Relaxed surfaces of SrCa2N2 (Pbcn)

Miller indices refer to the conventional cell with roughly a = 9.2 Å, b = 6.4 Å, c = 6.5 Å. A slab's termination, or an adsorbate's site, needn't be the most stable one. Unless it was free, the lattice is the bulk crystal's, which may come from another functional.

A (100) slab (16 Ca, 16 N and 8 Sr atoms), relaxed in r2SCAN:
40
Lattice="6.4312 0 0 0 6.6094 0 0 0 31.0679" pbc="T T F"
Ca 0.616 2.482 7.748
Ca 5.815 5.787 7.748
N 1.346 0.28 8.136
N 5.085 3.585 8.136
Sr 3.555 1.728 8.851
Sr 2.876 5.033 8.851
N 1.586 3.087 9.947
N 4.845 6.392 9.947
Ca 0.642 0.72 10.347
Ca 5.789 4.025 10.347
Ca 3.875 0.693 11.995
Ca 2.556 3.998 11.995
N 4.764 3.043 12.336
N 1.667 6.348 12.336
Sr 0.328 1.625 13.436
Sr 6.103 4.93 13.436
N 4.711 0.247 14.409
N 1.72 3.552 14.409
Ca 3.9 2.617 14.637
Ca 2.531 5.922 14.637
Ca 0.684 2.617 16.431
Ca 5.747 5.922 16.431
N 1.495 0.247 16.659
N 4.936 3.552 16.659
Sr 3.544 1.625 17.632
Sr 2.887 4.93 17.632
N 1.548 3.043 18.732
N 4.883 6.348 18.732
Ca 0.659 0.693 19.073
Ca 5.772 3.998 19.073
Ca 3.858 0.72 20.721
Ca 2.574 4.025 20.721
N 4.802 3.087 21.121
N 1.629 6.392 21.121
Sr 0.339 1.728 22.217
Sr 6.092 5.033 22.217
N 4.562 0.28 22.932
N 1.87 3.585 22.932
Ca 3.832 2.482 23.32
Ca 2.599 5.787 23.32

A (211) slab (32 Ca, 32 N and 16 Sr atoms), relaxed in r2SCAN:
80
Lattice="9.222 0 0 -0.252 12.6811 0 0 0 28.0052" pbc="T T F"
Sr 5.912 11.836 8.076
Ca 2.89 8.724 8.168
Ca 8.501 2.296 8.256
Sr 8.309 7.003 8.348
Ca 5.683 4.946 8.452
Ca 3.545 2.175 8.674
N 1.249 1.573 9.143
N 7.953 4.416 9.095
N 5.764 1.234 9.202
N 3.757 10.538 9.206
Sr 1.013 11.719 9.246
N 3.713 4.34 9.412
N 5.94 7.087 9.424
N 7.835 10.591 9.371
N 1.456 7.514 9.453
Sr 1.197 4.678 9.787
Ca 5.884 9.399 9.945
Ca 3.759 6.591 10.359
Ca 6.933 2.658 10.724
Ca -0.042 8.926 10.776
Ca 4.382 12.471 10.876
Ca 7.162 5.865 11.193
Ca 1.139 1.657 11.501
Ca 7.668 11.715 11.5
Sr 3.814 3.631 11.701
Sr 3.086 9.579 11.663
N 5.486 10.711 12.142
N 0.816 10.733 12.187
N 8.087 1.326 12.324
N 3.443 1.195 12.481
N 1.367 4.033 12.45
N 8.306 7.489 12.495
N 6.247 4.185 12.575
N 3.656 7.243 12.674
Ca 1.403 6.41 12.924
Sr 5.995 8.368 13.156
Ca 8.467 3.468 13.429
Sr 5.695 1.732 13.534
Ca 2.3 12.034 13.646
Ca -0.041 9.179 13.939
Ca 4.778 5.409 14.066
Ca 2.437 2.554 14.359
Sr 8.516 0.175 14.471
Ca 5.492 11.12 14.577
Sr 7.964 6.22 14.849
Ca 3.334 8.178 15.081
N 1.081 7.345 15.331
N 7.712 10.403 15.431
N 1.546 0.712 15.524
N 5.653 7.099 15.511
N 3.37 10.555 15.555
N 6.124 0.581 15.681
N 3.921 3.856 15.818
N 8.473 3.877 15.863
Sr 1.651 5.009 16.342
Sr 0.923 10.958 16.304
Ca 3.85 0.25 16.505
Ca 6.291 2.873 16.505
Ca 6.797 8.723 16.812
Ca 0.355 2.117 17.129
Ca 4.779 5.662 17.23
Ca 7.026 11.93 17.281
Ca 0.978 7.997 17.647
Ca 8.075 5.189 18.06
Sr 3.54 9.911 18.218
N 6.124 3.997 18.634
N 3.281 7.074 18.552
N 8.019 7.501 18.581
N 1.024 10.249 18.593
N 8.447 0.673 18.804
Sr 3.724 2.869 18.759
N 0.98 4.05 18.799
N 3.74 0.334 18.862
N 6.006 10.172 18.91
Ca 1.192 12.413 19.331
Ca 8.276 9.642 19.554
Sr 5.65 7.585 19.658
Ca 5.458 12.292 19.75
Ca 1.846 5.864 19.837
Sr 8.047 2.753 19.929

A (310) slab (32 Ca, 32 N and 16 Sr atoms), relaxed in r2SCAN with the first 36 atoms held:
80
Lattice="6.6094 0 0 0 21.1678 0 0 0 25.3325" pbc="T T F"
Ca 5.926 1.809 10.927
Ca 3.988 12.393 10.927
N 3.561 6.326 11.095
N 6.353 16.91 11.095
Ca 5.926 5.459 11.198
Sr 4.957 8.61 11.205
Ca 3.988 16.043 11.198
Sr 4.957 19.194 11.205
Ca 2.622 0.565 11.489
Sr 1.652 7.998 11.482
Ca 0.683 11.149 11.489
Sr 1.652 18.582 11.482
N 3.048 10.282 11.592
N 0.256 20.866 11.592
Ca 2.622 4.215 11.759
Ca 0.683 14.799 11.759
N 0.256 3.564 12.341
N 3.048 14.148 12.341
N 6.353 7.182 12.991
N 3.561 17.766 12.991
Ca 3.988 6.531 13.573
Ca 5.926 17.115 13.573
N 3.561 0.465 13.74
N 6.353 11.048 13.74
Ca 3.988 10.181 13.844
Ca 5.926 20.765 13.844
Sr 4.957 2.748 13.851
Sr 4.957 13.332 13.851
Sr 1.652 2.136 14.127
Ca 0.683 5.287 14.135
Sr 1.652 12.72 14.127
Ca 2.622 15.871 14.135
N 3.048 4.42 14.238
N 0.256 15.004 14.238
Ca 0.683 8.937 14.405
Ca 2.622 19.521 14.405
Ca 6.186 7.583 8.297
Ca 3.728 18.167 8.297
Sr 5.109 3.655 8.433
Sr 4.805 14.239 8.433
Ca 4.553 0.073 8.556
N 6.417 1.669 8.647
N 4.094 8.537 8.569
Ca 5.361 10.657 8.556
N 3.497 12.253 8.647
N 5.82 19.121 8.569
Sr 1.662 3.193 8.689
Sr 1.643 13.777 8.689
N 0.408 5.455 9.017
Ca 2.859 6.621 8.966
Ca 2.449 10.115 9.038
N 2.897 16.039 9.017
Ca 0.446 17.205 8.966
Ca 0.856 20.699 9.038
N 0.345 9.334 9.704
N 2.96 19.918 9.704
N 3.575 2.496 10.213
N 6.339 13.08 10.213
N 3.034 8.251 15.119
N 0.27 18.835 15.119
N 6.264 1.412 15.629
N 3.65 11.996 15.629
Ca 4.161 0.631 16.295
N 6.202 5.292 16.315
Ca 5.753 11.215 16.295
N 3.712 15.876 16.315
Ca 3.751 4.126 16.367
Ca 6.163 14.71 16.367
Sr 4.947 7.554 16.644
Sr 4.967 18.138 16.644
N 0.192 9.078 16.685
N 3.112 19.662 16.685
Ca 1.249 0.09 16.777
N 2.515 2.21 16.764
Ca 2.056 10.674 16.777
N 0.789 12.793 16.764
Sr 1.5 7.092 16.9
Sr 1.805 17.676 16.9
Ca 0.423 3.164 17.035
Ca 2.881 13.748 17.035
